Relaxed crystal structures

CsNbF6 (R-3), relaxed in r2SCAN0:
{"group": "R-3", "cell": {"a": 7.849, "c": 8.105}, "sites": [["Cs", "3a", 0, 0, 0], ["Nb", "3b", 0, 0, 0.5], ["F", "18f", 0.0517, 0.2155, 0.6371]]}

CsPF6 (Fm-3m), relaxed in r2SCAN0:
{"group": "Fm-3m", "cell": {"a": 9.206}, "sites": [["Cs", "4b", 0.5, 0.5, 0.5], ["P", "4a", 0, 0, 0], ["F", "24e", 0.1739, 0, 0]]}
